Relaxed structures from a DFT study of the etch step (*O)SiF3 + HF(g) → *OH + SiF4(g) (HF breaking the last Si-O back bond) on α-cristobalite SiO2(101) with 4.9 single silanols per nm²

They can include metastable forms, forms that only their symmetry keeps from distorting, and reference structures, such as a clean host or a free molecule. Many lattices were held, and may come from another functional. Learned potentials proposed many of the starting structures, and made any amorphous part.

A slab (4 F, 16 H, 64 O and 33 Si atoms), relaxed in r2SCAN+rVV10 with the first 40 atoms held:
117
Lattice="12.8567 0 0 -2.0524 12.6918 0 0 0 25" pbc="T T F"
H 7.08 2.814 6
H 3.353 5.987 6
H -0.375 9.16 6
H 8.755 12.333 6
H 1.73 0.184 6.474
H 10.859 3.357 6.474
H 7.132 6.53 6.474
H 3.405 9.703 6.474
O 5.86 1.102 7.332
O 2.133 4.275 7.332
O 11.262 7.448 7.332
O 7.535 10.621 7.332
Si 6.589 2.542 7.355
Si 2.862 5.715 7.355
Si -0.866 8.888 7.355
Si 8.264 12.061 7.355
Si 2.254 0.295 7.843
O 9.267 0.518 7.774
Si 11.383 3.467 7.843
O 5.539 3.691 7.774
Si 7.656 6.64 7.843
O 1.812 6.864 7.774
Si 3.929 9.813 7.843
O 10.941 10.037 7.774
O 0 2.816 7.898
O 9.129 5.989 7.898
O 5.402 9.162 7.898
O 1.675 12.335 7.898
Si 5.232 0.017 8.345
O 2.383 1.84 8.29
Si 1.505 3.19 8.345
O 11.512 5.013 8.29
Si 10.634 6.363 8.345
O 7.785 8.186 8.29
Si 6.907 9.536 8.345
O 4.058 11.358 8.29
O 7.806 2.577 8.414
O 4.078 5.75 8.414
O 0.351 8.923 8.414
O 9.481 12.096 8.414
Si 9.107 1.72 8.853
O 10.409 2.676 8.865
Si 5.379 4.894 8.853
O 6.682 5.849 8.865
Si 1.65 8.066 8.854
O 2.954 9.021 8.867
Si 10.776 11.237 8.851
O -0.773 12.188 8.867
O 5.237 0.623 9.844
O 1.531 3.828 9.825
O 10.667 7.013 9.818
O 6.939 10.184 9.819
O 10.533 10.661 10.338
O 8.923 1.148 10.353
O 5.194 4.332 10.357
O 1.457 7.497 10.355
O 0.117 2.124 11.237
O 9.225 5.32 11.207
O 5.467 8.514 11.207
Si 4.597 0.402 11.309
Si 0.87 3.56 11.268
Si 9.994 6.745 11.254
Si 6.264 9.926 11.254
O 1.721 11.698 11.323
O 3.61 1.636 11.647
O -0.171 4.751 11.602
O 8.959 7.936 11.593
O 5.248 11.132 11.593
Si 9.413 1.355 11.885
Si 5.68 4.55 11.889
Si 1.928 7.684 11.894
Si 11.044 10.83 11.865
O -0.345 10.181 12.011
O 10.885 0.741 12.12
O 7.151 3.934 12.127
O 3.41 7.089 12.125
O 9.527 2.919 12.27
O 5.798 6.117 12.27
O 2.03 9.242 12.316
O -1.665 12.387 12.274
O 5.775 0.407 12.419
Si 12.437 1.091 12.376
O 2.029 3.606 12.394
Si 8.701 4.301 12.362
O 11.155 6.764 12.381
Si 4.952 7.488 12.359
O 7.419 9.929 12.385
Si 1.166 10.607 12.386
Si -0.393 5.884 12.741
Si 8.731 9.055 12.744
O 8.361 0.574 12.831
Si 3.364 2.775 12.776
O 4.632 3.777 12.846
O 0.889 6.868 12.831
O 10.009 10.044 12.831
Si 5.057 12.248 12.754
O -0.197 1.782 13.835
O 8.929 5.014 13.813
O 5.163 8.216 13.808
O 1.283 11.274 13.863
H 0.696 1.706 14.202
O 3.011 2.117 14.218
H 9.832 4.961 14.161
O -0.759 5.174 14.161
H 6.063 8.172 14.165
O 8.374 8.326 14.156
H 4.944 10.532 14.178
O 4.866 11.497 14.188
H -0.372 4.309 14.341
H 8.71 7.431 14.29
H 3.638 1.488 14.595
H 1.654 10.737 14.569
F 5.259 0.643 15.491
F 3.052 10.833 16.152
Si 3.588 12.251 16.561
F 5.11 12.242 16.881
F 2.828 12.646 17.872

A slab (4 F, 16 H, 64 O and 33 Si atoms), relaxed in r2SCAN+rVV10 with the first 40 atoms held:
117
Lattice="12.8567 0 0 -2.0524 12.6918 0 0 0 25" pbc="T T F"
H 7.08 2.814 6
H 3.353 5.987 6
H -0.375 9.16 6
H 8.755 12.333 6
H 1.73 0.184 6.474
H 10.859 3.357 6.474
H 7.132 6.53 6.474
H 3.405 9.703 6.474
O 5.86 1.102 7.332
O 2.133 4.275 7.332
O 11.262 7.448 7.332
O 7.535 10.621 7.332
Si 6.589 2.542 7.355
Si 2.862 5.715 7.355
Si -0.866 8.888 7.355
Si 8.264 12.061 7.355
Si 2.254 0.295 7.843
O 9.267 0.518 7.774
Si 11.383 3.467 7.843
O 5.539 3.691 7.774
Si 7.656 6.64 7.843
O 1.812 6.864 7.774
Si 3.929 9.813 7.843
O 10.941 10.037 7.774
O 0 2.816 7.898
O 9.129 5.989 7.898
O 5.402 9.162 7.898
O 1.675 12.335 7.898
Si 5.232 0.017 8.345
O 2.383 1.84 8.29
Si 1.505 3.19 8.345
O 11.512 5.013 8.29
Si 10.634 6.363 8.345
O 7.785 8.186 8.29
Si 6.907 9.536 8.345
O 4.058 11.358 8.29
O 7.806 2.577 8.414
O 4.078 5.75 8.414
O 0.351 8.923 8.414
O 9.481 12.096 8.414
Si 9.109 1.723 8.847
Si 1.647 8.064 8.849
O 10.409 2.678 8.864
Si 5.378 4.893 8.855
O 6.679 5.851 8.865
O 2.955 9.016 8.869
Si 10.779 11.237 8.854
O -0.772 12.191 8.865
O 5.258 0.629 9.838
O 1.54 3.841 9.819
O 10.669 7.019 9.815
O 6.901 10.154 9.84
O 8.939 1.15 10.346
O 1.417 7.47 10.333
O 5.195 4.324 10.358
O 10.566 10.67 10.351
O 0.13 2.135 11.218
O 9.169 5.373 11.198
Si 9.982 6.774 11.248
Si 4.597 0.393 11.29
Si 0.877 3.572 11.26
O 5.46 8.537 11.336
Si 6.269 9.944 11.308
O 1.747 11.679 11.291
O 3.589 1.614 11.607
O -0.17 4.755 11.596
O 8.977 7.991 11.579
O 5.274 11.169 11.658
Si 9.443 1.406 11.865
Si 5.673 4.522 11.895
Si 1.901 7.657 11.864
Si 11.074 10.853 11.88
O 10.9 0.773 12.125
O 7.151 3.924 12.135
O 3.374 7.02 12.052
O -0.315 10.214 12.059
O 9.563 2.976 12.215
O 5.776 6.092 12.285
O 2.054 9.216 12.251
O -1.647 12.415 12.277
O 5.762 0.427 12.417
Si 12.455 1.117 12.372
O 2.04 3.611 12.385
Si 8.696 4.33 12.351
O 11.136 6.756 12.381
Si 4.892 7.434 12.374
O 7.44 9.959 12.42
Si 1.22 10.596 12.386
Si -0.41 5.879 12.741
O 8.373 0.664 12.82
Si 3.353 2.738 12.752
O 4.629 3.729 12.842
O 0.865 6.872 12.827
Si 8.761 9.081 12.763
O 10.031 10.079 12.844
Si 5.077 12.336 12.762
O -0.173 1.829 13.82
O 8.929 5.025 13.807
O 4.928 8.052 13.896
O 1.439 11.235 13.859
H 0.725 1.771 14.179
O 2.989 2.023 14.168
H 9.832 4.971 14.157
O -0.774 5.154 14.152
O 8.436 8.334 14.164
O 4.919 11.674 14.229
H -0.415 4.271 14.306
H 8.742 7.426 14.278
H 5.783 8.256 14.303
H 3.418 1.185 14.379
H 1.986 10.696 14.456
H 3.798 8.9 14.648
F 3.188 9.452 15.144
Si 5.507 11.378 15.677
F 6.01 9.89 15.771
F 6.735 12.302 15.987
F 4.424 11.623 16.778

A slab (4 F, 16 H, 64 O and 33 Si atoms), relaxed in r2SCAN+rVV10 with the first 40 atoms held:
117
Lattice="12.8567 0 0 -2.0524 12.6918 0 0 0 25" pbc="T T F"
H 7.08 2.814 6
H 3.353 5.987 6
H -0.375 9.16 6
H 8.755 12.333 6
H 1.73 0.184 6.474
H 10.859 3.357 6.474
H 7.132 6.53 6.474
H 3.405 9.703 6.474
O 5.86 1.102 7.332
O 2.133 4.275 7.332
O 11.262 7.448 7.332
O 7.535 10.621 7.332
Si 6.589 2.542 7.355
Si 2.862 5.715 7.355
Si -0.866 8.888 7.355
Si 8.264 12.061 7.355
Si 2.254 0.295 7.843
O 9.267 0.518 7.774
Si 11.383 3.467 7.843
O 5.539 3.691 7.774
Si 7.656 6.64 7.843
O 1.812 6.864 7.774
Si 3.929 9.813 7.843
O 10.941 10.037 7.774
O 0 2.816 7.898
O 9.129 5.989 7.898
O 5.402 9.162 7.898
O 1.675 12.335 7.898
Si 5.232 0.017 8.345
O 2.383 1.84 8.29
Si 1.505 3.19 8.345
O 11.512 5.013 8.29
Si 10.634 6.363 8.345
O 7.785 8.186 8.29
Si 6.907 9.536 8.345
O 4.058 11.358 8.29
O 7.806 2.577 8.414
O 4.078 5.75 8.414
O 0.351 8.923 8.414
O 9.481 12.096 8.414
Si 9.11 1.722 8.848
Si 1.648 8.06 8.847
O 10.409 2.679 8.864
Si 5.379 4.893 8.852
O 6.679 5.853 8.864
O 2.952 9.019 8.867
Si 10.781 11.237 8.856
O -0.773 12.193 8.865
O 5.227 0.638 9.834
O 1.536 3.848 9.816
O 10.668 7.024 9.814
O 6.886 10.184 9.83
O 8.945 1.145 10.348
O 1.444 7.42 10.314
O 5.209 4.318 10.354
O 10.588 10.661 10.353
O 0.136 2.164 11.24
O 9.179 5.39 11.212
Si 4.59 0.469 11.305
Si 0.876 3.604 11.263
Si 9.988 6.792 11.251
O 5.46 8.572 11.322
Si 6.267 9.977 11.304
O 1.726 11.769 11.394
O 3.606 1.708 11.619
O -0.171 4.791 11.591
O 8.982 8.009 11.581
O 5.267 11.186 11.699
Si 1.93 7.661 11.838
Si 9.463 1.408 11.861
Si 5.701 4.55 11.882
Si 11.098 10.858 11.882
O 10.92 0.777 12.122
O 7.167 3.93 12.14
O 3.402 7.03 12.073
O 2.087 9.239 12.107
O -0.295 10.22 12.091
O 9.581 2.981 12.196
O 5.83 6.127 12.225
O -1.625 12.424 12.254
O 5.801 0.528 12.38
Si 12.474 1.122 12.377
O 2.034 3.668 12.39
Si 8.714 4.333 12.356
O 11.142 6.789 12.384
Si 4.925 7.451 12.358
O 7.457 9.995 12.394
Si 1.251 10.589 12.401
Si -0.395 5.92 12.736
O 8.403 0.671 12.834
Si 3.362 2.826 12.771
O 0.88 6.913 12.813
Si 8.764 9.112 12.75
O 10.047 10.091 12.847
Si 5.074 12.386 12.762
O 4.642 3.813 12.855
O -0.153 1.797 13.84
O 8.954 5.002 13.821
O 5.009 8.048 13.888
O 1.546 11.072 13.92
H 0.747 1.739 14.196
O 2.998 2.149 14.199
H 9.863 4.961 14.155
O -0.756 5.209 14.155
O 8.394 8.379 14.154
H 8.769 7.507 14.322
H 5.887 8.231 14.251
O 4.846 11.78 14.257
H -0.322 4.374 14.365
H 1.866 10.361 14.501
H 3.658 1.603 14.643
H 3.625 8.507 14.632
F 2.75 8.714 14.949
F 5.265 0.777 15.431
Si 4.212 12.261 15.638
F 3.429 11.101 16.334
F 7.375 0.064 16.623

A slab (4 F, 16 H, 64 O and 33 Si atoms), relaxed in r2SCAN+rVV10 with the first 40 atoms held:
117
Lattice="12.8567 0 0 -2.0524 12.6918 0 0 0 25" pbc="T T F"
H 7.08 2.814 6
H 3.353 5.987 6
H -0.375 9.16 6
H 8.755 12.333 6
H 1.73 0.184 6.474
H 10.859 3.357 6.474
H 7.132 6.53 6.474
H 3.405 9.703 6.474
O 5.86 1.102 7.332
O 2.133 4.275 7.332
O 11.262 7.448 7.332
O 7.535 10.621 7.332
Si 6.589 2.542 7.355
Si 2.862 5.715 7.355
Si -0.866 8.888 7.355
Si 8.264 12.061 7.355
Si 2.254 0.295 7.843
O 9.267 0.518 7.774
Si 11.383 3.467 7.843
O 5.539 3.691 7.774
Si 7.656 6.64 7.843
O 1.812 6.864 7.774
Si 3.929 9.813 7.843
O 10.941 10.037 7.774
O 0 2.816 7.898
O 9.129 5.989 7.898
O 5.402 9.162 7.898
O 1.675 12.335 7.898
Si 5.232 0.017 8.345
O 2.383 1.84 8.29
Si 1.505 3.19 8.345
O 11.512 5.013 8.29
Si 10.634 6.363 8.345
O 7.785 8.186 8.29
Si 6.907 9.536 8.345
O 4.058 11.358 8.29
O 7.806 2.577 8.414
O 4.078 5.75 8.414
O 0.351 8.923 8.414
O 9.481 12.096 8.414
Si 5.376 4.89 8.849
Si 1.647 8.065 8.846
Si 10.78 11.239 8.848
Si 9.109 1.721 8.851
O 10.408 2.678 8.863
O 6.677 5.85 8.868
O 2.956 9.015 8.871
O -0.77 12.19 8.866
O 5.264 0.651 9.829
O 1.57 3.849 9.814
O 10.659 6.999 9.83
O 6.9 10.133 9.849
O 8.952 1.135 10.348
O 5.166 4.297 10.336
O 1.411 7.48 10.332
O 10.573 10.667 10.34
O 0.182 2.124 11.189
Si 4.664 0.398 11.3
Si 0.926 3.558 11.258
O 9.23 5.38 11.309
Si 10.048 6.775 11.308
O 1.897 11.639 11.316
Si 6.355 9.949 11.354
O 5.558 8.541 11.475
O -0.122 4.73 11.613
O 3.607 1.561 11.659
O 9.078 8.003 11.685
O 5.337 11.156 11.706
Si 1.962 7.623 11.842
Si -1.7 10.857 11.839
Si 9.502 1.384 11.855
Si 5.714 4.459 11.851
O 3.44 6.97 11.935
O -0.233 10.19 11.943
O 7.186 3.825 11.993
O 10.966 0.743 12.073
O 9.619 2.952 12.201
O -1.542 12.419 12.226
Si 12.517 1.096 12.334
O 5.825 6.023 12.26
O 2.117 9.17 12.286
Si 1.285 10.556 12.348
O 5.861 0.484 12.385
O 2.088 3.579 12.384
Si 8.695 4.273 12.366
O 11.243 6.747 12.398
Si 4.942 7.361 12.368
O 7.569 10.011 12.407
O 8.465 0.637 12.846
Si 3.396 2.716 12.779
O 4.691 3.686 12.838
Si -0.322 5.849 12.77
O 0.971 6.829 12.839
Si 8.874 9.136 12.829
Si 5.141 12.35 12.774
O 10.163 10.115 12.862
O -0.134 1.797 13.792
O 1.431 11.239 13.818
O 8.697 4.829 13.881
O 4.943 7.898 13.932
H 0.757 1.739 14.167
O 3.039 2.076 14.228
O -0.603 5.143 14.2
H 9.483 5.252 14.242
O 4.917 11.716 14.247
H -0.446 4.193 14.266
O 8.663 8.438 14.261
H 3.647 1.438 14.621
H 4.551 7.294 14.574
H 1.301 10.685 14.592
H 7.98 8.801 14.846
H 5.818 8.878 14.807
F 6.352 9.39 15.419
Si 4.149 11.762 15.631
F 5.15 0.252 15.659
F 3.353 10.43 15.891
F 5.121 11.99 16.832

A slab (4 F, 16 H, 64 O and 33 Si atoms), relaxed in r2SCAN+rVV10 with the first 40 atoms held:
117
Lattice="12.8567 0 0 -2.0524 12.6918 0 0 0 25" pbc="T T F"
H 7.08 2.814 6
H 3.353 5.987 6
H -0.375 9.16 6
H 8.755 12.333 6
H 1.73 0.184 6.474
H 10.859 3.357 6.474
H 7.132 6.53 6.474
H 3.405 9.703 6.474
O 5.86 1.102 7.332
O 2.133 4.275 7.332
O 11.262 7.448 7.332
O 7.535 10.621 7.332
Si 6.589 2.542 7.355
Si 2.862 5.715 7.355
Si -0.866 8.888 7.355
Si 8.264 12.061 7.355
Si 2.254 0.295 7.843
O 9.267 0.518 7.774
Si 11.383 3.467 7.843
O 5.539 3.691 7.774
Si 7.656 6.64 7.843
O 1.812 6.864 7.774
Si 3.929 9.813 7.843
O 10.941 10.037 7.774
O 0 2.816 7.898
O 9.129 5.989 7.898
O 5.402 9.162 7.898
O 1.675 12.335 7.898
Si 5.232 0.017 8.345
O 2.383 1.84 8.29
Si 1.505 3.19 8.345
O 11.512 5.013 8.29
Si 10.634 6.363 8.345
O 7.785 8.186 8.29
Si 6.907 9.536 8.345
O 4.058 11.358 8.29
O 7.806 2.577 8.414
O 4.078 5.75 8.414
O 0.351 8.923 8.414
O 9.481 12.096 8.414
Si 5.379 4.89 8.847
Si 9.108 1.721 8.851
O 10.409 2.678 8.865
O 6.678 5.851 8.865
Si 1.654 8.066 8.858
O 2.954 9.025 8.865
Si 10.775 11.237 8.85
O -0.773 12.187 8.868
O 5.234 0.656 9.826
O 1.532 3.828 9.826
O 10.68 7.014 9.817
O 6.889 10.187 9.825
O 5.199 4.276 10.329
O 10.519 10.659 10.336
O 8.937 1.15 10.354
O 1.505 7.499 10.368
O 0.117 2.138 11.249
O 9.199 5.351 11.199
Si 9.993 6.761 11.248
Si 4.575 0.435 11.281
Si 0.873 3.572 11.273
O 5.442 8.564 11.292
Si 6.254 9.967 11.29
O 1.735 11.711 11.276
O 3.57 1.65 11.626
O -0.163 4.77 11.602
O 8.972 7.968 11.565
O 5.257 11.176 11.679
Si 9.434 1.385 11.879
Si 5.69 4.517 11.853
Si 1.942 7.706 11.918
Si 11.049 10.83 11.856
O -0.337 10.182 11.975
O 10.894 0.754 12.137
O 7.162 3.912 12.117
O 9.565 2.954 12.238
O 5.807 6.098 12.152
O 3.417 7.119 12.233
O 2.032 9.271 12.316
O -1.66 12.387 12.258
O 5.761 0.479 12.38
Si 12.45 1.094 12.383
O 2.027 3.62 12.406
Si 8.704 4.314 12.351
O 11.143 6.767 12.386
Si 4.982 7.459 12.386
O 7.449 9.969 12.376
Si 1.168 10.637 12.35
Si -0.393 5.901 12.743
Si 8.743 9.072 12.729
O 8.366 0.643 12.839
Si 3.361 2.781 12.775
O 4.639 3.774 12.827
O 0.879 6.898 12.833
O 10.035 10.039 12.843
Si 5.041 12.348 12.77
O -0.165 1.763 13.847
O 8.925 5.016 13.806
O 1.279 11.383 13.783
O 5.357 8.01 13.885
H 6.318 8.025 14.069
O 8.34 8.308 14.114
H 0.733 1.693 14.202
O 3.036 2.124 14.219
H 9.824 4.954 14.163
O -0.751 5.192 14.165
O 4.799 11.695 14.235
H 8.741 7.446 14.286
H -0.332 4.347 14.363
H 3.704 1.567 14.64
H 1.405 10.875 14.591
H 4.993 8.97 15.17
F 5.35 0.697 15.469
Si 4.045 11.989 15.611
F 5.029 9.512 15.948
F 2.88 10.987 15.957
F 5.012 12.136 16.824
